Relaxed surfaces of LuC2Ti4O4 (P2/m)

Miller indices refer to the conventional cell with roughly a = 5.2 Å, b = 3.1 Å, c = 7.7 Å, beta = 90.3°. A slab's termination, or an adsorbate's site, needn't be the most stable one. Unless it was free, the lattice is the bulk crystal's, which may come from another functional.

A (11-2) slab (10 C, 5 Lu, 20 O and 20 Ti atoms), relaxed in r2SCAN:
55
Lattice="6.0121 0 0 2.7695 9.3407 0 0 0 24.346" pbc="T T F"
O 5.72 6.53 7.466
C 8.708 9.292 7.726
Lu 4.585 4.684 7.756
O 2.981 6.286 7.844
C 5.727 9.333 7.793
O 3.058 2.949 7.871
O 5.9 2.954 7.863
Ti 4.24 7.904 7.891
Ti 7.138 7.872 7.931
Ti 4.453 1.431 7.977
Ti 1.449 1.491 7.955
O 4.178 7.85 9.809
O 4.381 4.514 9.902
O 7.273 7.743 9.931
Ti 5.978 0.037 9.957
C 1.424 1.475 9.991
C 4.428 1.462 9.988
Ti 2.888 2.898 10.017
Ti 5.971 2.951 10.039
Lu 2.814 6.057 9.963
Ti 5.659 9.331 9.992
O 1.432 4.414 10.14
Ti 1.359 1.408 12.045
O 8.637 9.319 12.034
Ti 4.419 1.527 12.096
O 5.731 9.237 12.148
C 2.881 2.944 12.173
C 5.887 2.944 12.173
Ti 1.343 4.361 12.25
O 2.8 5.991 12.198
Lu 7.271 7.614 12.173
Ti 4.403 4.48 12.301
O 5.906 5.909 12.312
O 4.329 1.474 14.206
Ti 5.802 2.937 14.307
Ti 2.874 2.989 14.329
O 1.38 1.374 14.444
C 1.333 4.426 14.358
C 4.338 4.413 14.355
Ti 2.872 5.897 14.354
Ti 5.796 5.851 14.389
O 7.27 7.486 14.415
Lu 5.716 9.172 14.383
O 4.353 7.379 14.538
Ti 4.312 4.396 16.391
Ti 7.321 4.457 16.369
Ti 7.405 7.357 16.415
O 2.703 2.939 16.475
O 5.874 2.934 16.483
Ti 4.291 7.325 16.455
O 5.55 8.943 16.502
Lu 1.176 1.204 16.59
C 2.804 5.896 16.553
C 5.835 5.937 16.62
O 2.811 8.698 16.88

A (001) slab (8 C, 4 Lu, 16 O and 16 Ti atoms), relaxed in r2SCAN:
44
Lattice="6.0121 0 0 2.8807 5.277 0 0 0 30.7441" pbc="T T F"
Lu 8.882 5.271 7.864
O 4.557 0.83 9.049
O 2.912 3.602 9.049
O 1.418 0.842 9.061
O 5.917 3.511 9.239
Ti 2.957 1.755 10.231
Ti 5.967 1.825 10.312
Ti 4.461 4.363 10.312
Ti 7.359 4.367 10.321
C 0.015 0.009 11.504
C 2.998 0.014 11.494
C 1.449 2.625 11.494
C 4.446 2.638 11.491
Ti 4.466 0.869 12.647
Ti 2.902 3.504 12.647
Ti 1.523 0.904 12.697
Ti 5.971 3.543 12.719
O 3.017 1.791 13.839
O 7.465 4.43 13.855
O 5.912 1.724 14.01
O 4.346 4.363 14.01
Lu 4.389 2.604 15.374
Lu 8.839 5.245 15.37
O 4.435 0.849 16.734
O 2.87 3.486 16.734
O 1.318 0.782 16.905
O 5.763 3.42 16.889
Ti 2.812 1.669 18.047
Ti 7.257 4.307 18.025
Ti 5.881 1.704 18.097
Ti 4.313 4.345 18.097
C 4.32 2.564 19.24
C 7.349 2.559 19.25
C 5.767 5.224 19.25
C 8.782 5.211 19.253
Ti 4.38 0.748 20.432
Ti 2.755 3.486 20.432
Ti 5.869 3.483 20.423
Ti 1.378 0.818 20.513
O 7.311 4.338 21.505
O 2.917 1.731 21.683
O 5.79 1.742 21.695
O 4.304 4.247 21.695
Lu 4.346 2.579 22.88

A (101) slab (6 C, 3 Lu, 12 O and 12 Ti atoms), relaxed in r2SCAN with the first 11 atoms held:
33
Lattice="3.0681 0 0 0 9.3904 0 0 0 26.0555" pbc="T T F"
Ti 0 0 11.937
Lu 0 3.236 11.947
O 1.534 4.844 11.888
C 1.534 7.931 11.947
O 1.534 1.628 12.007
Ti 0 6.473 11.958
O 0 6.511 14.037
Ti 1.534 7.936 13.996
C 0 0 14.082
O 0 2.88 14.126
Ti 1.534 1.454 14.167
O 1.534 1.953 7.539
C 1.534 4.982 7.57
O 1.534 8.175 7.647
Ti 0 3.579 7.824
Ti 0 6.425 7.762
Lu 0 0.427 7.86
O 0 3.552 9.738
Ti 1.534 5.049 9.757
C 0 6.472 9.812
O 0 0.006 9.869
Ti 1.534 7.89 9.885
Ti 0 0.008 16.246
C 1.534 1.459 16.235
Ti 0 2.898 16.174
Lu 0 6.192 16.247
O 1.534 7.757 16.163
O 1.534 4.509 16.316
O 0 0.132 18.243
Ti 1.534 1.397 18.237
Ti 1.534 4.351 18.307
O 0 5.639 18.323
C 0 2.92 18.395
